Relaxed crystal structures

La2AlSi3 (Imm2), relaxed in r2SCAN:
{"group": "Imm2", "cell": {"a": 4.357, "b": 4.364, "c": 14.148}, "sites": [["La", "2a", 0, 0, 0], ["La", "2b", 0, 0.5, 0.2414], ["Al", "2a", 0, 0, 0.4118], ["Si", "2a", 0, 0, 0.5835], ["Si", "2b", 0, 0.5, 0.6605], ["Si", "2b", 0, 0.5, 0.8268]]}

Nb2Zn3Al (R-3m), relaxed in r2SCAN:
{"group": "R-3m", "cell": {"a": 5.003, "c": 12.418}, "sites": [["Nb", "6c", 0, 0, 0.3728], ["Zn", "9d", 0.5, 0, 0.5], ["Al", "3a", 0, 0, 0]]}

Ni2AlGe3 (C2221), relaxed in r2SCAN:
{"group": "C222_1", "cell": {"a": 5.661, "b": 10.724, "c": 5.659}, "sites": [["Ni", "4b", 0, 0.1328, 0.25], ["Ni", "4b", 0, 0.3665, 0.25], ["Al", "4a", 0.2522, 0, 0], ["Ge", "4a", 0.7537, 0, 0], ["Ge", "8c", 0.1554, 0.2545, 0.5937]]}

Ni2AlGe3 (P-4m2), relaxed in r2SCAN:
{"group": "P-4m2", "cell": {"a": 3.973, "c": 5.645}, "sites": [["Ni", "2g", 0, 0.5, 0.2507], ["Al", "1a", 0, 0, 0], ["Ge", "1b", 0.5, 0.5, 0], ["Ge", "1c", 0.5, 0.5, 0.5], ["Ge", "1d", 0, 0, 0.5]]}

Ni2AlSi3 (P-4m2), relaxed in r2SCAN:
{"group": "P-4m2", "cell": {"a": 3.822, "c": 5.439}, "sites": [["Ni", "2g", 0, 0.5, 0.26], ["Al", "1a", 0, 0, 0], ["Si", "1b", 0.5, 0.5, 0], ["Si", "1c", 0.5, 0.5, 0.5], ["Si", "1d", 0, 0, 0.5]]}

Ni2AlGe3 (P-4m2), relaxed in PBEsol:
{"group": "P-4m2", "cell": {"a": 3.968, "c": 5.64}, "sites": [["Ni", "2g", 0, 0.5, 0.2504], ["Al", "1a", 0, 0, 0], ["Ge", "1b", 0.5, 0.5, 0], ["Ge", "1c", 0.5, 0.5, 0.5], ["Ge", "1d", 0, 0, 0.5]]}

Ni2AlGe3 (C2221), relaxed in PBEsol:
{"group": "C222_1", "cell": {"a": 5.651, "b": 10.691, "c": 5.65}, "sites": [["Ni", "4b", 0, 0.133, 0.25], ["Ni", "4b", 0, 0.3666, 0.25], ["Al", "4a", 0.2489, 0, 0], ["Ge", "4a", 0.7505, 0, 0], ["Ge", "8c", 0.1558, 0.2538, 0.5935]]}

Nb2Zn3Al (P63/mmc), relaxed in r2SCAN:
{"group": "P6_3/mmc", "cell": {"a": 5.018, "c": 8.217}, "sites": [["Nb", "4f", "1/3", "2/3", 0.0649], ["Al", "2a", 0, 0, 0], ["Zn", "6h", 0.8273, 0.6546, 0.25]]}
